Relaxed surfaces of CaTi2O5 (Cmcm)

Miller indices refer to the conventional cell with roughly a = 3.8 Å, b = 9.8 Å, c = 9.9 Å. A slab's termination, or an adsorbate's site, needn't be the most stable one. Unless it was free, the lattice is the bulk crystal's, which may come from another functional.

A (021) slab (6 Ca, 30 O and 12 Ti atoms), relaxed in r2SCAN:
48
Lattice="3.7426 0 0 1.8713 11.0603 0 0 0 28.2361" pbc="T T F"
O 1.871 8.103 7.567
Ca 3.743 6.699 7.938
O 3.743 3.75 8.188
Ti 1.871 3.569 8.725
O 1.871 5.651 8.746
O 1.871 1.741 9.043
Ti 1.871 9.151 8.986
O 3.743 9.675 8.985
O 1.871 10.929 10.129
Ti 1.871 0.321 10.221
O 1.871 7.841 10.277
O 1.871 3.926 10.531
Ti 1.871 5.883 10.61
O 3.743 5.83 11.016
Ca 3.743 2.884 11.54
O 1.871 1.575 11.672
O 3.743 10.224 12
Ca 1.871 8.896 12.298
O 1.871 5.987 12.701
Ti 3.743 5.85 13.196
O 3.743 7.89 13.234
Ti 1.871 0.47 13.287
O 3.743 0.911 13.513
O 3.743 3.984 13.53
O 1.871 2.125 14.724
O 3.743 10.112 14.706
Ti 3.743 2.565 14.949
O 3.743 6.206 15.002
Ti 3.743 8.246 15.04
O 1.871 8.108 15.536
Ca 1.871 5.2 15.938
O 3.743 3.872 16.237
O 3.743 1.461 16.564
Ca 1.871 0.151 16.696
O 3.743 8.265 17.22
Ti 1.871 8.212 17.626
O 1.871 10.17 17.705
Ti 3.743 2.714 18.015
O 1.871 6.255 17.959
O 1.871 3.167 18.107
O 3.743 1.295 19.193
Ti 1.871 4.945 19.25
O 3.743 4.42 19.251
O 1.871 8.445 19.49
Ti 1.871 10.526 19.511
O 3.743 10.346 20.048
Ca 3.743 7.397 20.298
O 1.871 5.992 20.669

A (041) slab (10 Ca, 50 O and 20 Ti atoms), relaxed in r2SCAN:
80
Lattice="3.7426 0 0 1.8713 20.2823 0 0 0 28.1439" pbc="T T F"
O 3.743 1.871 7.567
O 1.871 6.278 7.896
Ti 1.871 1.571 8.047
Ca 3.743 4.829 7.951
O 3.743 20.01 7.989
O 1.871 3.626 8.516
O 1.871 17.886 8.648
Ti 3.743 18.411 8.946
Ti 1.871 6.999 9.507
O 3.743 7.512 9.619
O 1.871 1.558 9.893
O 1.871 12.734 9.957
Ca 1.871 15.529 10.141
O 3.743 16.875 10.314
Ti 1.871 3.456 10.379
O 3.743 10.553 10.359
O 1.871 5.438 10.482
Ti 3.743 12.422 10.469
O 3.743 19.323 10.529
Ca 3.743 0.372 10.669
O 3.743 3.303 10.775
O 3.743 14.416 10.941
O 1.871 8.482 11.013
Ti 3.743 8.917 11.195
Ti 3.743 17.845 11.911
O 1.871 18.261 12.159
O 3.743 12.358 12.29
O 1.871 3.116 12.455
Ca 1.871 6.029 12.683
O 3.743 7.394 12.691
O 3.743 0.982 12.842
Ti 3.743 14.312 12.806
Ti 3.743 2.879 12.911
O 3.743 9.819 12.89
O 3.743 16.224 12.936
Ca 1.871 11.158 13.011
O 1.871 14.074 13.237
O 3.743 4.853 13.388
O 3.743 19.183 13.586
Ti 1.871 19.573 13.924
Ti 3.743 8.396 14.22
O 1.871 8.785 14.558
O 3.743 2.834 14.756
O 3.743 13.895 14.907
Ca 3.743 16.811 15.133
Ti 3.743 4.808 15.232
O 1.871 11.745 15.208
O 3.743 6.704 15.302
Ti 1.871 13.657 15.338
O 1.871 18.15 15.254
O 3.743 0.293 15.453
Ca 1.871 1.658 15.461
O 1.871 4.571 15.688
O 1.871 15.611 15.854
O 3.743 9.707 15.985
Ti 1.871 10.124 16.233
Ti 1.871 19.052 16.949
O 3.743 19.487 17.131
O 1.871 13.553 17.203
O 3.743 4.383 17.369
Ca 3.743 7.314 17.475
O 1.871 8.646 17.615
O 1.871 2.248 17.662
Ti 1.871 15.547 17.674
Ti 1.871 4.23 17.765
O 1.871 11.094 17.83
O 1.871 17.416 17.785
Ca 3.743 12.44 18.003
O 3.743 15.234 18.187
O 1.871 6.129 18.251
O 3.743 0.175 18.525
Ti 1.871 0.688 18.637
Ti 1.871 9.558 19.198
O 3.743 10.083 19.496
O 1.871 4.06 19.628
Ti 1.871 6.115 20.097
O 1.871 1.408 20.248
Ca 3.743 2.857 20.193
O 1.871 7.959 20.155
O 3.743 5.816 20.577
